Relaxed crystal structures

LiMg (Pm-3m), relaxed in PBE:
{"group": "Pm-3m", "cell": {"a": 3.432}, "sites": [["Li", "1a", 0, 0, 0], ["Mg", "1b", 0.5, 0.5, 0.5]]}

LiCa (Pm-3m), relaxed in PBE:
{"group": "Pm-3m", "cell": {"a": 3.975}, "sites": [["Li", "1a", 0, 0, 0], ["Ca", "1b", 0.5, 0.5, 0.5]]}

CaMg (Pm-3m), relaxed in r2SCAN:
{"group": "Pm-3m", "cell": {"a": 3.972}, "sites": [["Ca", "1a", 0, 0, 0], ["Mg", "1b", 0.5, 0.5, 0.5]]}

TlBi (Pm-3m), relaxed in r2SCAN:
{"group": "Pm-3m", "cell": {"a": 3.951}, "sites": [["Tl", "1a", 0, 0, 0], ["Bi", "1b", 0.5, 0.5, 0.5]]}
